Relaxed structures from a DFT study of EtOH adsorbed on GaN(0001), with NH2 on three in four of the top Ga atoms and NH3 on the rest

They can include metastable forms and reference structures, such as a clean host or a free molecule. Learned potentials proposed many of the starting structures, and made any amorphous part.

A slab (C2Ga48H42N60O), relaxed in r2SCAN+rVV10 with the first 57 atoms held:
153
Lattice="11.0056 0 0 -5.5028 9.5311 0 0 0 33" pbc="T T F"
H 1.828 0.011 5
H -0.904 1.588 5
H 1.828 3.165 5
H 7.331 3.188 5
H 4.598 4.766 5
H 7.33 6.342 5
H 1.827 6.365 5
H -0.904 7.942 5
H 1.828 9.52 5
N 7.339 0.003 6.02
N 4.586 1.588 5.954
N 10.085 1.588 6.02
N 1.836 3.18 6.02
N 7.339 3.174 6.02
N -0.917 4.766 5.954
N 4.582 4.766 6.02
N -3.667 6.357 6.02
N 1.836 6.351 6.02
N -0.921 7.942 6.02
N 4.586 7.943 5.954
N -3.667 9.528 6.02
Ga 3.708 0.068 6.603
Ga 0.917 1.588 6.64
Ga 6.341 1.589 6.604
Ga 3.708 3.109 6.603
Ga -1.795 3.245 6.604
Ga 0.839 4.766 6.603
Ga 6.42 4.766 6.64
Ga -1.795 6.286 6.603
Ga 3.708 6.422 6.603
Ga 0.917 7.943 6.64
Ga 6.342 7.943 6.603
Ga 3.708 9.463 6.604
N 3.668 0 8.56
N 9.171 0 8.56
N 0.917 1.589 8.56
N 6.42 1.589 8.56
N -1.834 3.177 8.56
N 3.668 3.177 8.56
N 0.917 4.766 8.56
N 6.42 4.766 8.56
N -1.834 6.354 8.56
N 3.668 6.354 8.56
N -4.586 7.943 8.56
N 0.917 7.943 8.56
Ga 1.834 0 9.198
Ga 7.337 0 9.198
Ga -0.917 1.589 9.198
Ga 4.586 1.589 9.198
Ga 1.834 3.177 9.198
Ga 7.337 3.177 9.198
Ga -0.917 4.766 9.198
Ga 4.586 4.766 9.198
Ga -3.668 6.354 9.198
Ga 1.834 6.354 9.198
Ga -0.917 7.943 9.198
Ga 4.586 7.943 9.198
N 1.835 0.003 11.144
N -0.912 1.586 11.138
N 4.587 1.586 11.146
N 1.83 3.171 11.136
N 7.335 3.183 11.137
N -0.919 4.768 11.145
N 4.592 4.764 11.136
N 1.831 6.361 11.136
N 7.334 6.354 11.144
N -0.915 7.942 11.144
N 4.587 7.944 11.147
N 1.831 9.528 11.139
Ga 9.167 0.004 11.784
Ga 0.917 1.587 11.804
Ga 6.427 1.592 11.783
Ga 3.665 3.18 11.776
Ga 9.17 3.172 11.778
Ga 0.923 4.766 11.775
Ga 6.421 4.766 11.803
Ga 3.667 6.348 11.776
Ga -1.84 6.358 11.79
Ga -4.581 7.947 11.793
Ga 0.917 7.944 11.804
Ga -1.834 9.526 11.794
N 9.161 0.005 13.731
N 0.917 1.586 13.743
N 6.433 1.598 13.726
N 3.662 3.182 13.713
N 9.171 3.167 13.717
N 0.927 4.765 13.713
N 6.421 4.768 13.742
N 3.664 6.343 13.712
N -1.844 6.354 13.742
N 0.916 7.945 13.745
N -4.584 7.954 13.745
N -1.829 9.524 13.747
Ga 4.591 1.599 14.289
Ga -0.91 4.757 14.28
Ga 4.573 7.939 14.289
Ga 1.84 0.014 14.415
Ga 7.326 0.002 14.402
Ga -0.913 1.581 14.389
Ga 1.833 3.178 14.393
Ga 7.344 3.19 14.397
Ga 4.584 4.759 14.39
Ga 1.837 6.353 14.388
Ga 7.322 6.357 14.405
Ga -0.91 7.93 14.405
N 7.22 0.081 16.317
N 1.987 0.165 16.311
N 10.089 1.578 16.314
N 4.643 1.694 16.279
N 1.729 3.193 16.304
N 7.479 3.267 16.313
N 4.62 4.639 16.301
N -0.849 4.719 16.275
N 1.906 6.423 16.302
N 7.123 6.397 16.306
N -0.842 7.738 16.309
N 4.471 7.817 16.268
H 4.689 2.702 16.534
H 3.563 7.36 16.502
H 5.48 1.184 16.602
H -0.083 2.093 16.597
H 1.837 2.216 16.589
H 9.325 2.188 16.603
H -0.004 4.186 16.55
H -1.708 4.258 16.61
H 5.417 5.208 16.596
H -0.776 5.684 16.613
H 1.017 6.835 16.594
H 5.245 7.228 16.595
H 8.088 0.472 16.675
H 3.783 1.284 16.653
H 7.342 2.334 16.694
H 2.545 3.642 16.709
H 6.689 3.785 16.684
H 3.825 5.118 16.714
H 1.872 5.487 16.697
H -3.693 7.305 16.714
H -1.743 7.524 16.718
H 1.71 8.668 16.695
H 4.54 8.718 16.74
H -2.827 9.066 16.702
H 7.633 5.7 16.836
H -0.445 8.521 16.817
H 1.15 0.082 16.879
H 10.296 0.695 17.893
O 10.553 0.116 18.651
H 3.201 8.698 18.809
H 8.298 1.64 18.975
C 3.876 9.345 19.393
C 8.64 1.062 19.837
H 4.203 8.765 20.258
H 7.762 0.802 20.433
H 9.293 1.699 20.436

A slab (C2Ga48H42N60O), relaxed in r2SCAN+rVV10 with the first 57 atoms held:
153
Lattice="11.0056 0 0 -5.5028 9.5311 0 0 0 33" pbc="T T F"
H 1.828 0.011 5
H -0.904 1.588 5
H 1.828 3.165 5
H 7.331 3.188 5
H 4.598 4.766 5
H 7.33 6.342 5
H 1.827 6.365 5
H -0.904 7.942 5
H 1.828 9.52 5
N 7.339 0.003 6.02
N 4.586 1.588 5.954
N 10.085 1.588 6.02
N 1.836 3.18 6.02
N 7.339 3.174 6.02
N -0.917 4.766 5.954
N 4.582 4.766 6.02
N -3.667 6.357 6.02
N 1.836 6.351 6.02
N -0.921 7.942 6.02
N 4.586 7.943 5.954
N -3.667 9.528 6.02
Ga 3.708 0.068 6.603
Ga 0.917 1.588 6.64
Ga 6.341 1.589 6.604
Ga 3.708 3.109 6.603
Ga -1.795 3.245 6.604
Ga 0.839 4.766 6.603
Ga 6.42 4.766 6.64
Ga -1.795 6.286 6.603
Ga 3.708 6.422 6.603
Ga 0.917 7.943 6.64
Ga 6.342 7.943 6.603
Ga 3.708 9.463 6.604
N 3.668 0 8.56
N 9.171 0 8.56
N 0.917 1.589 8.56
N 6.42 1.589 8.56
N -1.834 3.177 8.56
N 3.668 3.177 8.56
N 0.917 4.766 8.56
N 6.42 4.766 8.56
N -1.834 6.354 8.56
N 3.668 6.354 8.56
N -4.586 7.943 8.56
N 0.917 7.943 8.56
Ga 1.834 0 9.198
Ga 7.337 0 9.198
Ga -0.917 1.589 9.198
Ga 4.586 1.589 9.198
Ga 1.834 3.177 9.198
Ga 7.337 3.177 9.198
Ga -0.917 4.766 9.198
Ga 4.586 4.766 9.198
Ga -3.668 6.354 9.198
Ga 1.834 6.354 9.198
Ga -0.917 7.943 9.198
Ga 4.586 7.943 9.198
N 1.835 0.003 11.144
N -0.912 1.586 11.137
N 4.587 1.586 11.146
N 1.831 3.172 11.137
N 7.337 3.183 11.137
N -0.92 4.767 11.147
N 4.592 4.766 11.136
N 1.831 6.359 11.137
N 7.333 6.354 11.144
N -0.915 7.941 11.144
N 4.587 7.944 11.146
N 1.83 9.528 11.138
Ga 9.165 0.005 11.783
Ga 0.916 1.587 11.802
Ga 6.428 1.592 11.781
Ga 3.666 3.182 11.776
Ga 9.17 3.169 11.781
Ga 0.922 4.766 11.777
Ga 6.421 4.766 11.803
Ga 3.666 6.349 11.777
Ga -1.841 6.358 11.79
Ga -4.582 7.946 11.792
Ga 0.916 7.944 11.804
Ga -1.833 9.526 11.791
N 9.158 0.007 13.724
N 0.916 1.586 13.742
N 6.433 1.598 13.722
N 3.665 3.185 13.714
N 9.173 3.162 13.722
N 0.923 4.766 13.718
N 6.421 4.768 13.743
N 3.663 6.346 13.715
N -1.847 6.354 13.743
N 0.914 7.943 13.744
N -4.586 7.954 13.745
N -1.826 9.525 13.745
Ga 4.593 1.601 14.285
Ga -0.914 4.757 14.283
Ga 4.569 7.942 14.288
Ga 1.843 0.013 14.404
Ga 7.326 0.001 14.398
Ga -0.912 1.579 14.402
Ga 1.83 3.178 14.382
Ga 7.344 3.187 14.397
Ga 4.585 4.765 14.393
Ga 1.835 6.355 14.397
Ga 7.319 6.356 14.406
Ga -0.911 7.928 14.408
N 7.191 0.069 16.312
N 1.993 0.161 16.306
N 10.12 1.42 16.314
N 4.685 1.676 16.279
N 1.846 3.173 16.306
N 7.479 3.285 16.309
N -0.902 4.679 16.268
N 4.614 4.674 16.308
N 1.905 6.411 16.307
N 7.116 6.409 16.308
N -0.847 7.737 16.307
N 4.463 7.935 16.279
H 1.937 2.179 16.545
H 3.573 7.47 16.542
H 5.536 1.159 16.567
H 4.737 2.675 16.55
H 2.746 3.563 16.584
H -0.089 4.14 16.578
H -1.776 4.213 16.572
H 5.417 5.241 16.59
H 1.009 6.803 16.607
H 5.252 7.398 16.648
H 4.488 8.918 16.596
H 8.05 0.449 16.701
H 3.84 1.26 16.674
H -0.027 1.813 16.688
H 9.395 1.993 16.736
H 7.407 2.357 16.715
H 6.669 3.77 16.684
H 3.826 5.185 16.7
H 1.881 5.468 16.686
H -0.82 5.621 16.659
H -3.654 7.311 16.703
H -1.733 7.486 16.726
H 1.663 8.653 16.681
H -2.823 9.055 16.691
H 1.138 0.063 16.841
H 7.608 5.697 16.835
H -0.455 8.51 16.832
H 1.19 3.67 18.004
H 3.481 3.238 18.895
O 0.834 4.01 18.853
H 2.324 5.449 19.054
C 1.919 4.569 19.578
C 3.029 3.565 19.835
H 2.637 2.689 20.354
H 3.819 4.008 20.445
H 1.502 4.923 20.523

A slab (C2Ga48H42N60O), relaxed in r2SCAN+rVV10 with the first 57 atoms held:
153
Lattice="11.0056 0 0 -5.5028 9.5311 0 0 0 33" pbc="T T F"
H 1.828 0.011 5
H -0.904 1.588 5
H 1.828 3.165 5
H 7.331 3.188 5
H 4.598 4.766 5
H 7.33 6.342 5
H 1.827 6.365 5
H -0.904 7.942 5
H 1.828 9.52 5
N 7.339 0.003 6.02
N 4.586 1.588 5.954
N 10.085 1.588 6.02
N 1.836 3.18 6.02
N 7.339 3.174 6.02
N -0.917 4.766 5.954
N 4.582 4.766 6.02
N -3.667 6.357 6.02
N 1.836 6.351 6.02
N -0.921 7.942 6.02
N 4.586 7.943 5.954
N -3.667 9.528 6.02
Ga 3.708 0.068 6.603
Ga 0.917 1.588 6.64
Ga 6.341 1.589 6.604
Ga 3.708 3.109 6.603
Ga -1.795 3.245 6.604
Ga 0.839 4.766 6.603
Ga 6.42 4.766 6.64
Ga -1.795 6.286 6.603
Ga 3.708 6.422 6.603
Ga 0.917 7.943 6.64
Ga 6.342 7.943 6.603
Ga 3.708 9.463 6.604
N 3.668 0 8.56
N 9.171 0 8.56
N 0.917 1.589 8.56
N 6.42 1.589 8.56
N -1.834 3.177 8.56
N 3.668 3.177 8.56
N 0.917 4.766 8.56
N 6.42 4.766 8.56
N -1.834 6.354 8.56
N 3.668 6.354 8.56
N -4.586 7.943 8.56
N 0.917 7.943 8.56
Ga 1.834 0 9.198
Ga 7.337 0 9.198
Ga -0.917 1.589 9.198
Ga 4.586 1.589 9.198
Ga 1.834 3.177 9.198
Ga 7.337 3.177 9.198
Ga -0.917 4.766 9.198
Ga 4.586 4.766 9.198
Ga -3.668 6.354 9.198
Ga 1.834 6.354 9.198
Ga -0.917 7.943 9.198
Ga 4.586 7.943 9.198
N 1.837 0.003 11.144
N -0.911 1.587 11.137
N 4.586 1.587 11.147
N 1.829 3.172 11.135
N 7.337 3.182 11.139
N -0.92 4.766 11.146
N 4.593 4.765 11.136
N 1.831 6.361 11.136
N 7.335 6.353 11.144
N -0.915 7.94 11.144
N 4.588 7.944 11.145
N 1.829 9.529 11.138
Ga 9.166 0.005 11.779
Ga 0.917 1.587 11.804
Ga 6.426 1.592 11.784
Ga 3.664 3.183 11.774
Ga 9.171 3.169 11.784
Ga 0.922 4.766 11.776
Ga 6.422 4.765 11.804
Ga 3.666 6.349 11.774
Ga -1.839 6.356 11.793
Ga -4.579 7.946 11.79
Ga 0.915 7.944 11.804
Ga -1.833 9.525 11.793
N 9.16 0.005 13.719
N 0.919 1.585 13.743
N 6.429 1.598 13.73
N 3.66 3.188 13.71
N 9.173 3.161 13.726
N 0.925 4.768 13.713
N 6.423 4.765 13.745
N 3.664 6.347 13.711
N -1.843 6.352 13.746
N 0.916 7.946 13.743
N -4.581 7.953 13.742
N -1.825 9.524 13.746
Ga 4.586 1.604 14.287
Ga -0.91 4.755 14.289
Ga 4.574 7.941 14.278
Ga 1.846 0.012 14.409
Ga 7.326 0.004 14.39
Ga -0.91 1.576 14.399
Ga 1.831 3.18 14.391
Ga 7.345 3.187 14.405
Ga 4.584 4.765 14.386
Ga 1.837 6.355 14.388
Ga 7.322 6.355 14.404
Ga -0.908 7.93 14.415
N 7.298 0.008 16.322
N 1.99 0.159 16.308
N 10.104 1.411 16.313
N 4.593 1.754 16.266
N 1.721 3.199 16.303
N 7.474 3.257 16.319
N -0.852 4.656 16.279
N 4.609 4.675 16.299
N 1.894 6.439 16.301
N 7.117 6.398 16.308
N -0.864 7.706 16.308
N 4.506 7.915 16.273
H 4.624 2.769 16.505
H -0.005 4.109 16.535
H 3.622 7.451 16.547
H 8.2 0.373 16.626
H 1.832 2.223 16.587
H -1.717 4.19 16.595
H 5.408 5.242 16.59
H 0.983 6.822 16.573
H 5.305 7.37 16.614
H 1.838 8.554 16.585
H 4.538 8.893 16.599
H 3.743 1.339 16.656
H 5.405 1.284 16.663
H -0.053 1.833 16.678
H 9.369 1.991 16.709
H 7.399 2.319 16.706
H 2.533 3.654 16.71
H 6.659 3.731 16.7
H 3.813 5.166 16.695
H 1.882 5.508 16.706
H -0.775 5.606 16.651
H -3.628 7.29 16.712
H -1.762 7.409 16.669
H -2.812 9.077 16.708
H 1.137 0.06 16.846
H 7.597 5.667 16.821
H -0.54 8.463 16.902
H 6.357 0.171 17.925
O 5.676 0.224 18.634
H 1.708 7.485 18.89
H 0.037 7.161 19.361
C 0.954 7.676 19.657
C 0.698 9.164 19.815
H 7.123 0.145 20.119
H 1.308 7.242 20.595
H -0.044 9.342 20.596

A slab (C2Ga48H42N60O), relaxed in r2SCAN+rVV10 with the first 57 atoms held:
153
Lattice="11.0056 0 0 -5.5028 9.5311 0 0 0 33" pbc="T T F"
H 1.828 0.011 5
H -0.904 1.588 5
H 1.828 3.165 5
H 7.331 3.188 5
H 4.598 4.766 5
H 7.33 6.342 5
H 1.827 6.365 5
H -0.904 7.942 5
H 1.828 9.52 5
N 7.339 0.003 6.02
N 4.586 1.588 5.954
N 10.085 1.588 6.02
N 1.836 3.18 6.02
N 7.339 3.174 6.02
N -0.917 4.766 5.954
N 4.582 4.766 6.02
N -3.667 6.357 6.02
N 1.836 6.351 6.02
N -0.921 7.942 6.02
N 4.586 7.943 5.954
N -3.667 9.528 6.02
Ga 3.708 0.068 6.603
Ga 0.917 1.588 6.64
Ga 6.341 1.589 6.604
Ga 3.708 3.109 6.603
Ga -1.795 3.245 6.604
Ga 0.839 4.766 6.603
Ga 6.42 4.766 6.64
Ga -1.795 6.286 6.603
Ga 3.708 6.422 6.603
Ga 0.917 7.943 6.64
Ga 6.342 7.943 6.603
Ga 3.708 9.463 6.604
N 3.668 0 8.56
N 9.171 0 8.56
N 0.917 1.589 8.56
N 6.42 1.589 8.56
N -1.834 3.177 8.56
N 3.668 3.177 8.56
N 0.917 4.766 8.56
N 6.42 4.766 8.56
N -1.834 6.354 8.56
N 3.668 6.354 8.56
N -4.586 7.943 8.56
N 0.917 7.943 8.56
Ga 1.834 0 9.198
Ga 7.337 0 9.198
Ga -0.917 1.589 9.198
Ga 4.586 1.589 9.198
Ga 1.834 3.177 9.198
Ga 7.337 3.177 9.198
Ga -0.917 4.766 9.198
Ga 4.586 4.766 9.198
Ga -3.668 6.354 9.198
Ga 1.834 6.354 9.198
Ga -0.917 7.943 9.198
Ga 4.586 7.943 9.198
N 1.835 0.004 11.145
N -0.911 1.586 11.137
N 4.586 1.587 11.146
N 1.831 3.172 11.137
N 7.336 3.183 11.137
N -0.92 4.766 11.147
N 4.592 4.765 11.136
N 1.831 6.359 11.137
N 7.333 6.355 11.143
N -0.915 7.941 11.144
N 4.587 7.944 11.145
N 1.829 9.528 11.137
Ga 9.165 0.005 11.781
Ga 0.916 1.588 11.805
Ga 6.427 1.592 11.781
Ga 3.665 3.182 11.778
Ga 9.17 3.168 11.781
Ga 0.922 4.766 11.777
Ga 6.421 4.766 11.803
Ga 3.666 6.349 11.776
Ga -1.841 6.358 11.79
Ga -4.582 7.947 11.791
Ga 0.916 7.944 11.803
Ga -1.833 9.526 11.792
N 9.157 0.006 13.721
N 0.917 1.588 13.746
N 6.432 1.599 13.722
N 3.663 3.185 13.717
N 9.172 3.16 13.721
N 0.924 4.765 13.718
N 6.422 4.768 13.742
N 3.664 6.345 13.713
N -1.847 6.354 13.741
N 0.914 7.943 13.742
N -4.586 7.955 13.744
N -1.826 9.525 13.747
Ga 4.593 1.601 14.287
Ga -0.915 4.755 14.278
Ga 4.569 7.943 14.287
Ga 1.842 0.013 14.405
Ga 7.325 0.002 14.397
Ga 10.091 1.578 14.404
Ga 1.83 3.181 14.392
Ga 7.344 3.188 14.397
Ga 4.586 4.765 14.392
Ga 1.837 6.356 14.39
Ga 7.319 6.357 14.406
Ga -0.91 7.927 14.406
N 7.187 0.066 16.31
N 1.999 0.161 16.306
N 10.105 1.399 16.308
N 4.687 1.681 16.28
N 1.835 3.177 16.32
N 7.478 3.298 16.307
N -0.907 4.681 16.263
N 4.621 4.679 16.306
N 1.904 6.406 16.303
N 7.119 6.414 16.307
N -0.843 7.731 16.308
N 4.465 7.941 16.277
H 1.939 2.179 16.541
H 4.737 2.681 16.55
H 3.578 7.473 16.544
H 5.538 1.164 16.567
H 2.722 3.576 16.622
H -0.1 4.134 16.579
H -1.786 4.221 16.568
H 5.42 5.255 16.583
H -0.826 5.631 16.636
H 1.004 6.798 16.59
H 5.257 7.411 16.649
H 4.481 8.929 16.585
H 8.045 0.452 16.696
H 3.843 1.266 16.678
H -0.032 1.734 16.709
H 7.433 2.372 16.723
H 6.654 3.764 16.678
H 3.83 5.183 16.698
H 1.878 5.458 16.67
H -3.646 7.315 16.703
H -1.734 7.493 16.726
H 1.667 8.65 16.677
H -2.804 9.065 16.684
H 9.41 1.987 16.759
H 7.604 5.696 16.833
H -0.446 8.506 16.827
H 1.155 0.055 16.856
H 0.953 3.243 18.015
H 0.676 5.815 18.738
O 0.388 3.066 18.796
H -0.857 5.342 19.492
C 0.227 5.362 19.625
C 0.752 3.953 19.843
H 1.843 3.973 19.968
H 0.46 6.002 20.479
H 0.329 3.534 20.758
